Relaxed structures from a DFT study of these cases:
- WF6 adsorbed on a full inhibitor layer of bis(dimethylamino)dimethylsilane (bound by SiMe2(NMe2)2 + H* → SiC4H12N* + C2H7N; 2.1 per nm²) on amorphous SiO2 with 4.1 OH per nm²
- the reaction O-H* + WF6 → O-WF5* + HF at a full inhibitor layer of bis(dimethylamino)dimethylsilane (bound by SiMe2(NMe2)2 + H* → SiC4H12N* + C2H7N; 2.1 per nm²) on amorphous SiO2 with 4.1 OH per nm²
- the reaction WF6 → WF5* + F* at a full inhibitor layer of bis(dimethylamino)dimethylsilane (bound by SiMe2(NMe2)2 + H* → SiC4H12N* + C2H7N; 2.1 per nm²) on amorphous SiO2 with 4.1 OH per nm²
- the reaction O-[C4H12NSi]* + WF6 → O-WF5* + [C4H12NSi]F at a full inhibitor layer of bis(dimethylamino)dimethylsilane (bound by SiMe2(NMe2)2 + H* → SiC4H12N* + C2H7N; 2.1 per nm²) on amorphous SiO2 with 4.1 OH per nm²
- WF6 adsorbed on a full inhibitor layer of bis(dimethylamino)dimethylsilane (bound by SiMe2(NMe2)2 + H* → SiC4H12N* + C2H7N; 2.1 per nm²), less one molecule per cell, on amorphous SiO2 with 4.1 OH per nm²
- the reaction O-H* + WF6 → O-WF5* + HF at a full inhibitor layer of bis(dimethylamino)dimethylsilane (bound by SiMe2(NMe2)2 + H* → SiC4H12N* + C2H7N; 2.1 per nm²), less one molecule per cell, on amorphous SiO2 with 4.1 OH per nm²
- the reaction WF6 → WF5* + F* at a full inhibitor layer of bis(dimethylamino)dimethylsilane (bound by SiMe2(NMe2)2 + H* → SiC4H12N* + C2H7N; 2.1 per nm²), less one molecule per cell, on amorphous SiO2 with 4.1 OH per nm²
- the reaction O-[C4H12NSi]* + WF6 → O-WF5* + [C4H12NSi]F at a full inhibitor layer of bis(dimethylamino)dimethylsilane (bound by SiMe2(NMe2)2 + H* → SiC4H12N* + C2H7N; 2.1 per nm²), less one molecule per cell, on amorphous SiO2 with 4.1 OH per nm²

They can include metastable forms and reference structures, such as a clean host or a free molecule. Learned potentials proposed many of the starting structures, and made any amorphous part.

A slab (C12F6H45N3O60Si32W), relaxed in r2SCAN+rVV10 with the first 34 atoms held:
159
Lattice="12.0481 0 0 -0.1842 12.0409 0 0 0 27.5" pbc="T T F"
H 6.495 8.504 6
H 1.397 2.37 6.221
H 5.891 4.253 6.189
H 11.44 11.547 6.235
O 0.269 11.591 6.618
O 0.771 2.226 6.933
O 8.161 3.645 7.092
H 10.633 4.226 7.212
Si 6.606 3.958 7.436
Si 6.571 8.685 7.449
Si 0.771 0.764 7.654
O 7.192 10.182 7.743
H 2.94 4.14 7.884
Si 9.444 3.98 8.027
O 5.941 2.668 8.148
O 7.549 7.546 8.092
O 5.076 8.57 8.086
O 2.237 0.405 8.21
O 6.488 5.182 8.481
O 9.145 0.083 8.704
O 11.695 0.874 8.784
O 9.067 5.368 8.81
O 3.884 10.753 8.875
O 9.703 2.679 8.951
Si 7.654 6.183 8.968
Si 7.948 10.878 9
Si 3.326 0.06 9.347
Si 10.2 1.178 9.301
Si 4.285 9.267 9.312
O 8.806 9.659 9.647
O 2.968 8.441 9.835
O 6.863 11.426 10.101
O 5.329 9.28 10.562
O 2.308 11.819 10.685
Si 3.007 4.293 9.334
O 3.011 5.889 9.465
O 4.473 1.162 9.661
Si 5.364 2.515 9.666
O 4.376 3.741 9.991
O 1.795 3.602 10.166
O 7.309 6.462 10.517
Si 2.853 7.022 10.573
O 6.54 2.628 10.79
O 10.346 1.098 10.905
Si 9.188 9.473 11.214
O 1.416 6.798 11.289
O 10.672 10.016 11.453
O 11.733 3.252 11.592
O 4.143 7.032 11.573
Si 1.299 3.313 11.686
O 9.011 7.965 11.74
Si 7.094 11.49 11.704
O 9.046 3.157 11.821
Si 4.984 8.394 11.915
O 7.961 0.855 12.028
Si 10.457 2.335 11.96
Si 7.603 2.427 12.002
Si 7.681 7.061 11.963
Si 2.003 0.295 12.132
O 8.147 10.34 12.109
O 1.985 1.929 12.227
O 0.306 11.846 12.329
O 6.413 7.938 12.526
O 1.688 4.582 12.655
Si 1.153 6.125 12.746
Si 11.431 10.604 12.75
O 5.842 11.344 12.721
O 4.002 9.247 12.87
O 8.011 5.906 13.021
O 0.314 9.377 13.236
O 11.674 6.17 13.296
O 2.732 11.604 13.257
O 10.747 1.77 13.441
O 7.036 2.737 13.489
H 4.867 5.772 13.487
O 1.917 7.166 13.754
O 10.344 11.187 13.82
Si 3.356 10.27 13.949
H 5.114 4.128 14.061
Si 1.13 8.497 14.324
H 7.846 10.178 14.281
C 4.757 5.118 14.352
Si 5.917 11.308 14.374
Si 10.251 0.634 14.473
H 3.686 5.051 14.561
Si 8.503 5.747 14.562
O 8.691 0.946 14.745
Si 7.346 1.849 14.844
O 9.173 4.296 14.788
Si 11.265 6.539 14.852
O 9.679 6.839 14.868
O 2.283 9.478 14.876
O 7.106 10.338 14.878
O 4.532 10.718 14.946
O 6.149 0.768 14.956
O 0.005 7.909 15.327
H 8.752 3.778 15.5
O 7.265 6.025 15.549
H 5.276 8.193 15.716
O 11.761 5.363 15.811
Si 5.661 5.787 15.817
O 11.043 0.687 15.871
H 1.589 0.805 16.097
O 7.427 2.779 16.15
H 10.347 9.425 16.203
H 4.092 3.333 16.264
C 4.998 7.405 16.421
H 6.704 3.458 16.451
H 3.911 7.414 16.515
H 8.949 10.451 16.533
H 2.606 11.598 16.479
H 1.576 3.249 16.749
C 1.888 0.062 16.836
C 9.934 10.155 16.9
H -0.037 2.617 17.006
N 5.656 4.514 17.047
N 0.642 11.135 17.039
Si 11.038 11.634 17.107
C 4.441 3.713 17.224
H 2.245 6.175 17.164
F 7.619 0.077 17.45
C 0.704 3.31 17.405
Si 0.09 5.051 17.394
H 5.426 7.684 17.385
H 1.931 9.547 17.488
H 3.633 4.285 17.696
F 5.03 0.363 17.771
H 2.164 0.591 17.764
H 9.005 4.19 17.829
H 9.356 6.711 17.775
H 4.661 2.855 17.864
C 1.431 6.238 17.89
H 1.101 7.276 17.907
H 9.774 9.655 17.861
C 1.055 10.052 17.909
H 0.253 9.317 18.004
H 7.071 5.559 18.208
F 5.958 10.103 18.204
C 6.202 4.916 18.349
H 1.009 2.974 18.399
N 10.765 5.242 18.406
H 10.887 7.342 18.395
H 10.295 3.201 18.522
C 10.147 6.55 18.525
C 9.804 4.17 18.583
C 10.798 0.459 18.704
H 9.81 0.923 18.659
W 6.242 11.814 18.81
H 6.518 4.033 18.91
H 5.458 5.457 18.947
H 1.834 5.992 18.875
H 1.325 10.399 18.919
H 11.523 1.231 18.96
F 6.708 1.496 19.41
H 9.697 6.672 19.517
H 10.598 11.774 19.522
H 9.329 4.245 19.569
F 7.624 11.215 19.874
F 5.078 11.529 20.21

A slab (C12F6H45N3O60Si32W), relaxed in r2SCAN+rVV10 with the first 34 atoms held:
159
Lattice="12.0481 0 0 -0.1842 12.0409 0 0 0 27.5" pbc="T T F"
H 6.495 8.504 6
H 1.397 2.37 6.221
H 5.891 4.253 6.189
H 11.44 11.547 6.235
O 0.269 11.591 6.618
O 0.771 2.226 6.933
O 8.161 3.645 7.092
H 10.633 4.226 7.212
Si 6.606 3.958 7.436
Si 6.571 8.685 7.449
Si 0.771 0.764 7.654
O 7.192 10.182 7.743
H 2.94 4.14 7.884
Si 9.444 3.98 8.027
O 5.941 2.668 8.148
O 7.549 7.546 8.092
O 5.076 8.57 8.086
O 2.237 0.405 8.21
O 6.488 5.182 8.481
O 9.145 0.083 8.704
O 11.695 0.874 8.784
O 9.067 5.368 8.81
O 3.884 10.753 8.875
O 9.703 2.679 8.951
Si 7.654 6.183 8.968
Si 7.948 10.878 9
Si 3.326 0.06 9.347
Si 10.2 1.178 9.301
Si 4.285 9.267 9.312
O 8.806 9.659 9.647
O 2.968 8.441 9.835
O 6.863 11.426 10.101
O 5.329 9.28 10.562
O 2.308 11.819 10.685
Si 3.008 4.293 9.334
O 3.011 5.89 9.465
O 4.473 1.162 9.661
Si 5.365 2.515 9.666
O 4.377 3.741 9.991
O 1.796 3.602 10.166
O 7.309 6.462 10.517
Si 2.853 7.022 10.574
O 6.54 2.627 10.791
O 10.347 1.097 10.905
Si 9.189 9.474 11.214
O 1.416 6.798 11.29
O 10.672 10.019 11.453
O 11.734 3.253 11.591
O 4.142 7.033 11.573
Si 1.3 3.314 11.686
O 9.012 7.965 11.739
Si 7.095 11.489 11.705
O 9.047 3.157 11.818
Si 4.984 8.395 11.915
O 7.962 0.854 12.028
Si 10.458 2.336 11.959
Si 7.604 2.426 12.002
Si 7.681 7.062 11.963
Si 2.005 0.297 12.132
O 8.149 10.34 12.109
O 1.987 1.931 12.227
O 0.307 11.849 12.329
O 6.413 7.939 12.525
O 1.688 4.583 12.655
Si 1.153 6.125 12.747
Si 11.433 10.606 12.748
O 5.844 11.341 12.722
O 4.001 9.247 12.871
O 8.011 5.906 13.02
O 0.319 9.377 13.227
O 11.676 6.169 13.299
O 2.734 11.606 13.258
O 10.749 1.771 13.439
O 7.042 2.734 13.491
H 4.895 5.756 13.454
O 1.917 7.166 13.756
O 10.352 11.188 13.826
H 5.126 4.114 14.039
Si 3.357 10.272 13.95
C 4.771 5.106 14.321
Si 1.131 8.499 14.32
H 7.86 10.19 14.299
Si 5.92 11.305 14.375
Si 10.259 0.637 14.476
H 3.697 5.046 14.517
Si 8.504 5.747 14.561
O 8.698 0.944 14.75
Si 7.352 1.846 14.846
O 9.177 4.298 14.786
Si 11.263 6.543 14.852
O 9.676 6.843 14.867
O 2.28 9.483 14.877
O 7.107 10.334 14.882
O 4.533 10.717 14.946
O 6.153 0.766 14.954
O 0.002 7.916 15.322
H 8.759 3.78 15.499
O 7.264 6.019 15.549
H 5.327 8.197 15.729
O 11.759 5.374 15.819
Si 5.657 5.78 15.795
O 11.059 0.7 15.868
H 1.579 0.846 16.052
O 7.429 2.779 16.15
H 4.073 3.334 16.228
H 10.394 9.456 16.221
H 6.698 3.452 16.442
H 3.887 7.422 16.391
C 4.978 7.396 16.387
H 2.613 11.658 16.448
H 8.986 10.461 16.576
C 1.906 0.136 16.812
H 1.553 3.265 16.824
C 9.981 10.176 16.928
N 5.636 4.508 17.026
H 11.976 2.662 17.071
N 0.671 11.218 17.095
Si 11.056 11.677 17.13
C 4.416 3.714 17.191
H 2.259 6.177 17.177
F 7.607 0.072 17.441
Si 0.08 5.099 17.412
H 5.328 7.642 17.392
C 0.674 3.351 17.467
H 1.965 9.631 17.548
F 5.024 0.436 17.734
H 2.212 0.706 17.706
H 3.607 4.292 17.655
H 4.624 2.855 17.834
H 8.996 4.274 17.837
H 9.359 6.798 17.762
H 1.112 7.332 17.827
C 1.428 6.291 17.879
H 9.841 9.67 17.887
F 5.861 10.108 18.018
C 1.12 10.171 17.991
H 7.033 5.56 18.204
H 0.317 9.453 18.171
C 6.171 4.905 18.334
H 10.905 7.423 18.349
N 10.756 5.327 18.417
H 0.961 3.031 18.47
C 10.155 6.646 18.508
H 9.767 0.982 18.6
H 10.259 3.295 18.594
C 9.78 4.272 18.609
C 10.75 0.516 18.7
W 6.19 11.758 18.754
H 6.494 4.02 18.889
H 5.418 5.433 18.932
H 1.805 6.096 18.886
H 11.464 1.289 18.986
H 1.452 10.564 18.966
F 6.702 1.381 19.483
H 9.717 6.802 19.501
H 10.507 11.84 19.524
H 9.284 4.387 19.581
F 7.529 11.033 19.795
F 4.98 11.411 20.101

A slab (C12F6H45N3O60Si32W), relaxed in r2SCAN+rVV10 with the first 34 atoms held:
159
Lattice="12.0481 0 0 -0.1842 12.0409 0 0 0 27.5" pbc="T T F"
H 6.495 8.504 6
H 1.397 2.37 6.221
H 5.891 4.253 6.189
H 11.44 11.547 6.235
O 0.269 11.591 6.618
O 0.771 2.226 6.933
O 8.161 3.645 7.092
H 10.633 4.226 7.212
Si 6.606 3.958 7.436
Si 6.571 8.685 7.449
Si 0.771 0.764 7.654
O 7.192 10.182 7.743
H 2.94 4.14 7.884
Si 9.444 3.98 8.027
O 5.941 2.668 8.148
O 7.549 7.546 8.092
O 5.076 8.57 8.086
O 2.237 0.405 8.21
O 6.488 5.182 8.481
O 9.145 0.083 8.704
O 11.695 0.874 8.784
O 9.067 5.368 8.81
O 3.884 10.753 8.875
O 9.703 2.679 8.951
Si 7.654 6.183 8.968
Si 7.948 10.878 9
Si 3.326 0.06 9.347
Si 10.2 1.178 9.301
Si 4.285 9.267 9.312
O 8.806 9.659 9.647
O 2.968 8.441 9.835
O 6.863 11.426 10.101
O 5.329 9.28 10.562
O 2.308 11.819 10.685
Si 3.007 4.293 9.334
O 3.013 5.89 9.462
O 4.474 1.161 9.661
Si 5.365 2.514 9.668
O 4.376 3.74 9.993
O 1.792 3.604 10.165
O 7.306 6.462 10.517
Si 2.855 7.021 10.572
O 6.534 2.626 10.802
O 10.345 1.096 10.904
Si 9.19 9.468 11.213
O 1.419 6.799 11.286
O 10.679 10.001 11.443
O 11.727 3.254 11.59
O 4.144 7.031 11.572
Si 1.293 3.315 11.685
O 9.009 7.96 11.741
Si 7.099 11.487 11.706
O 9.042 3.155 11.821
Si 4.98 8.396 11.913
O 7.967 0.852 12.026
Si 10.453 2.334 11.958
Si 7.601 2.422 12.011
Si 7.673 7.062 11.964
Si 1.999 0.297 12.13
O 8.155 10.339 12.108
O 1.979 1.931 12.226
O 0.302 11.845 12.316
O 6.409 7.945 12.526
O 1.68 4.582 12.656
Si 1.148 6.126 12.741
Si 11.442 10.592 12.735
O 5.855 11.342 12.733
O 3.991 9.25 12.861
O 7.989 5.907 13.027
O 0.34 9.372 13.211
O 11.665 6.188 13.276
O 2.724 11.607 13.26
O 10.748 1.759 13.434
O 7.047 2.714 13.509
H 4.826 5.952 13.636
O 1.914 7.157 13.758
O 10.359 11.163 13.815
Si 3.351 10.272 13.945
H 5.069 4.266 14.075
Si 1.134 8.495 14.317
H 7.869 10.182 14.338
Si 5.924 11.296 14.387
Si 10.277 0.613 14.466
C 4.727 5.235 14.451
Si 8.511 5.727 14.556
O 9.209 4.281 14.726
H 3.662 5.16 14.679
O 8.713 0.903 14.754
Si 11.259 6.55 14.835
Si 7.377 1.821 14.858
O 9.671 6.837 14.864
O 2.284 9.475 14.877
O 7.094 10.307 14.897
O 4.528 10.716 14.937
O 6.17 0.751 14.983
O -0.007 7.922 15.312
H 8.842 3.763 15.465
O 7.299 5.96 15.583
O 11.101 0.677 15.844
O 11.765 5.37 15.781
Si 5.702 5.776 15.923
H 5.318 8.192 15.909
H 1.677 0.781 16.168
O 7.503 2.752 16.161
H 4.152 3.302 16.163
H 10.329 9.484 16.216
H 1.644 3.252 16.408
H 6.783 3.419 16.457
H 2.641 11.523 16.542
C 5.175 7.399 16.649
H 8.955 10.517 16.628
H 0.074 2.601 16.823
C 1.949 0.026 16.906
C 9.952 10.201 16.946
H 2.4 6.067 16.998
H 4.131 7.421 16.968
N 5.674 4.441 17.079
N 0.664 11.142 17.114
Si 11.072 11.673 17.129
C 0.856 3.28 17.166
C 4.501 3.566 17.161
Si 0.239 5.014 17.31
H 5.801 7.652 17.508
H 1.918 9.52 17.531
H 9.071 4.786 17.624
F 7.195 11.945 17.622
H 4.771 2.641 17.679
H 10.113 3.361 17.743
H 3.674 4.031 17.712
C 1.609 6.191 17.744
H 1.298 7.235 17.707
H 2.25 0.544 17.833
F 4.955 10.591 17.794
H 9.828 9.68 17.899
H 0.233 9.305 18.031
C 1.047 10.029 17.961
H 1.27 2.896 18.1
C 9.838 4.292 18.24
C 6.19 4.741 18.417
N 10.999 5.142 18.438
H 7.034 5.429 18.351
H 9.934 6.988 18.436
H 9.742 0.958 18.56
C 10.767 0.587 18.653
H 2.039 5.99 18.728
H 11.416 1.443 18.844
F 7.156 9.598 18.776
H 6.537 3.821 18.9
H 1.321 10.343 18.982
W 6.227 11.175 18.98
H 5.421 5.196 19.055
C 10.64 6.406 19.053
F 5.48 0.712 19.203
H 9.376 4.034 19.202
H 11.527 7.018 19.224
H 10.618 11.98 19.534
H 10.162 6.233 20.024
F 7.488 11.756 20.193
F 5.268 10.428 20.367

A slab (C12H45N3O60Si32), relaxed in r2SCAN+rVV10 with the first 34 atoms held:
152
Lattice="12.0481 0 0 -0.1842 12.0409 0 0 0 27.5" pbc="T T F"
H 6.495 8.504 6
H 1.397 2.37 6.221
H 5.891 4.253 6.189
H 11.44 11.547 6.235
O 0.269 11.591 6.618
O 0.771 2.226 6.933
O 8.161 3.645 7.092
H 10.633 4.226 7.212
Si 6.606 3.958 7.436
Si 6.571 8.685 7.449
Si 0.771 0.764 7.654
O 7.192 10.182 7.743
H 2.94 4.14 7.884
Si 9.444 3.98 8.027
O 5.941 2.668 8.148
O 7.549 7.546 8.092
O 5.076 8.57 8.086
O 2.237 0.405 8.21
O 6.488 5.182 8.481
O 9.145 0.083 8.704
O 11.695 0.874 8.784
O 9.067 5.368 8.81
O 3.884 10.753 8.875
O 9.703 2.679 8.951
Si 7.654 6.183 8.968
Si 7.948 10.878 9
Si 3.326 0.06 9.347
Si 10.2 1.178 9.301
Si 4.285 9.267 9.312
O 8.806 9.659 9.647
O 2.968 8.441 9.835
O 6.863 11.426 10.101
O 5.329 9.28 10.562
O 2.308 11.819 10.685
Si 3.009 4.297 9.333
O 3.019 5.893 9.465
O 4.472 1.163 9.659
Si 5.363 2.515 9.665
O 4.377 3.742 9.989
O 1.797 3.615 10.169
O 7.309 6.461 10.518
Si 2.857 7.024 10.574
O 6.532 2.629 10.794
O 10.344 1.087 10.904
Si 9.182 9.472 11.217
O 1.415 6.808 11.281
O 10.671 10.003 11.458
O 11.724 3.257 11.567
O 4.137 7.035 11.584
Si 1.288 3.321 11.682
Si 7.091 11.499 11.705
O 9.046 3.16 11.772
O 9.003 7.964 11.752
Si 10.451 2.34 11.94
Si 4.979 8.399 11.919
O 7.954 0.865 12.038
Si 7.605 2.44 11.998
Si 7.671 7.059 11.966
Si 1.997 0.299 12.13
O 8.149 10.35 12.106
O 1.972 1.935 12.224
O 0.298 11.85 12.315
O 6.41 7.941 12.524
O 1.646 4.593 12.66
Si 1.13 6.143 12.733
Si 11.424 10.613 12.747
O 5.837 11.356 12.717
O 4 9.257 12.873
O 7.978 5.894 13.023
O 11.637 6.227 13.253
O 0.306 9.393 13.257
O 2.717 11.605 13.259
O 10.75 1.79 13.427
O 7.081 2.789 13.492
H 4.934 5.528 13.552
O 1.888 7.168 13.761
O 10.336 11.202 13.811
Si 3.362 10.282 13.955
Si 1.124 8.509 14.335
H 7.894 10.28 14.298
H 4.919 3.978 14.383
Si 5.927 11.343 14.374
Si 10.262 0.652 14.465
O 9.323 4.171 14.534
C 4.712 5.042 14.505
Si 8.55 5.605 14.511
H 3.641 5.166 14.685
O 8.711 0.964 14.761
Si 7.377 1.895 14.847
Si 11.245 6.561 14.819
O 6.183 0.805 14.937
O 9.643 6.759 14.911
O 2.29 9.476 14.882
O 7.122 10.375 14.866
O 4.537 10.754 14.938
H 10.178 4.143 14.983
H 5.884 8.143 15.096
O -0.021 7.91 15.329
O 7.34 5.557 15.566
O 11.727 5.305 15.705
O 11.091 0.718 15.84
Si 5.702 5.81 15.87
C 5.477 7.643 15.976
H 4.415 7.891 16.048
H 1.667 0.713 16.104
H 7.468 3.725 16.126
O 7.318 2.772 16.188
H 10.14 9.587 16.199
H 1.716 3.262 16.368
H 4.181 3.481 16.559
H 2.604 11.464 16.567
H 8.84 10.654 16.744
H 0.148 2.586 16.773
H 5.979 8.083 16.84
H 2.477 6.058 16.938
C 1.72 12.025 16.88
C 9.846 10.294 16.976
C 0.913 3.285 17.111
N 0.604 11.114 17.075
Si 11.037 11.712 17.127
Si 0.28 5.012 17.245
N 5.324 5.053 17.354
C 4.602 3.807 17.509
H 10.098 3.429 17.647
C 1.643 6.21 17.63
H 1.332 7.251 17.551
H 1.832 9.494 17.565
H 9.067 4.87 17.682
H 2.176 0.534 17.795
H 5.257 3.005 17.871
H 9.777 9.747 17.92
H 0.135 9.302 18.026
C 0.956 10.019 17.96
H 1.323 2.922 18.055
H 3.777 3.926 18.224
C 9.869 4.335 18.212
N 11.052 5.163 18.379
H 6.498 6.415 18.444
H 10.026 7.021 18.498
H 9.777 1.008 18.625
C 5.929 5.496 18.593
H 2.031 6.043 18.639
C 10.808 0.645 18.66
H 11.462 1.506 18.807
H 6.616 4.738 18.996
H 1.207 10.353 18.98
C 10.75 6.408 19.057
H 9.47 4.024 19.184
H 11.654 6.998 19.206
H 5.167 5.693 19.36
H 10.9 0.005 19.542
H 10.316 6.208 20.044

A slab (C12F6H45N3O60Si32W), relaxed in r2SCAN+rVV10 with the first 34 atoms held:
159
Lattice="12.0481 0 0 -0.1842 12.0409 0 0 0 27.5" pbc="T T F"
H 6.495 8.504 6
H 1.397 2.37 6.221
H 5.891 4.253 6.189
H 11.44 11.547 6.235
O 0.269 11.591 6.618
O 0.771 2.226 6.933
O 8.161 3.645 7.092
H 10.633 4.226 7.212
Si 6.606 3.958 7.436
Si 6.571 8.685 7.449
Si 0.771 0.764 7.654
O 7.192 10.182 7.743
H 2.94 4.14 7.884
Si 9.444 3.98 8.027
O 5.941 2.668 8.148
O 7.549 7.546 8.092
O 5.076 8.57 8.086
O 2.237 0.405 8.21
O 6.488 5.182 8.481
O 9.145 0.083 8.704
O 11.695 0.874 8.784
O 9.067 5.368 8.81
O 3.884 10.753 8.875
O 9.703 2.679 8.951
Si 7.654 6.183 8.968
Si 7.948 10.878 9
Si 3.326 0.06 9.347
Si 10.2 1.178 9.301
Si 4.285 9.267 9.312
O 8.806 9.659 9.647
O 2.968 8.441 9.835
O 6.863 11.426 10.101
O 5.329 9.28 10.562
O 2.308 11.819 10.685
Si 3.022 4.303 9.337
O 3.013 5.897 9.485
O 4.474 1.165 9.663
Si 5.37 2.514 9.665
O 4.395 3.749 9.992
O 1.818 3.609 10.173
O 7.299 6.47 10.511
Si 2.843 7.03 10.595
O 6.569 2.629 10.774
O 10.341 1.075 10.903
Si 9.194 9.477 11.215
O 1.404 6.805 11.312
O 10.677 10.022 11.457
O 11.755 3.235 11.559
O 4.128 7.042 11.601
Si 1.322 3.321 11.691
O 9.011 7.965 11.734
Si 7.096 11.485 11.707
Si 10.503 2.303 11.945
O 9.089 3.153 11.857
Si 4.972 8.408 11.923
O 7.972 0.852 12.032
Si 7.62 2.419 11.99
Si 7.663 7.087 11.951
Si 2.007 0.302 12.135
O 8.153 10.34 12.103
O 2.007 1.938 12.228
O 0.297 11.882 12.318
O 6.408 7.962 12.523
O 1.669 4.592 12.669
O 5.852 11.351 12.726
Si 1.128 6.137 12.775
Si 11.421 10.641 12.752
O 3.997 9.27 12.871
O 7.963 5.918 13.005
O 0.324 9.432 13.245
O 11.652 6.154 13.345
O 2.726 11.611 13.262
O 10.773 1.807 13.447
O 7.095 2.789 13.472
H 9.343 3.872 13.666
H 5.054 4.843 13.672
O 1.881 7.185 13.779
O 10.31 11.235 13.792
Si 3.364 10.288 13.967
Si 1.114 8.536 14.341
H 7.942 10.307 14.38
Si 5.943 11.336 14.387
Si 10.292 0.672 14.508
O 9.303 4.291 14.538
Si 8.508 5.723 14.52
C 4.755 4.567 14.688
O 8.743 1.055 14.8
Si 7.366 1.911 14.843
H 4.852 3.487 14.786
H 3.697 4.826 14.79
O 6.187 0.816 14.912
Si 11.22 6.577 14.89
O 9.619 6.848 14.89
O 2.297 9.483 14.887
O 7.137 10.384 14.9
O 4.553 10.744 14.942
H 4.826 7.601 14.982
O -0.057 7.967 15.305
O 7.31 5.767 15.564
O 11.185 0.676 15.823
H 1.703 0.775 15.888
H 9.847 3.55 15.924
O 11.64 5.436 15.921
Si 5.727 5.558 15.914
C 5.037 7.279 16.006
O 7.235 2.968 16.058
H 10.185 9.66 16.226
H 5.76 7.982 16.423
H 2.759 11.676 16.444
H 4.105 7.373 16.563
C 2.008 0.133 16.715
F 10.015 3.016 16.689
H 1.707 3.484 16.656
H 2.193 6.632 16.71
H 8.985 10.735 16.972
N 0.796 11.183 17.001
H 3.958 3.566 17.085
C 9.999 10.332 17.066
Si 11.212 11.737 17.147
H 0.208 2.83 17.298
Si 0.252 5.263 17.445
F 7.653 1.073 17.55
C 0.988 3.57 17.474
H 2.232 0.776 17.583
N 5.644 4.765 17.551
C 1.521 6.623 17.571
H 1.03 7.593 17.603
F 5.468 2.024 17.697
H 3.571 5.196 17.672
H 2.106 9.685 17.674
C 4.242 4.344 17.784
F 8.132 4.403 17.918
H 10.685 7.417 17.93
W 7.134 2.837 17.96
H 10.015 9.738 17.984
C 1.246 10.262 18.032
H 6.91 6.302 18.312
H 0.45 9.56 18.292
H 1.506 3.333 18.405
H 2.114 6.528 18.484
N 11.117 5.487 18.646
C 5.967 5.821 18.56
H 5.175 6.573 18.568
C 11.149 0.65 18.717
H 10.24 1.249 18.703
H 4.147 3.954 18.797
H 9.351 6.623 18.769
C 10.441 6.76 18.769
H 11.994 1.31 18.924
H 1.554 10.779 18.955
F 8.457 2.434 19.212
H 11.201 3.569 19.49
H 6.037 5.377 19.549
F 6.272 3.239 19.576
H 10.888 11.989 19.552
C 10.795 4.556 19.706
H 10.712 7.287 19.696
H 9.712 4.444 19.805
H 11.191 4.892 20.675
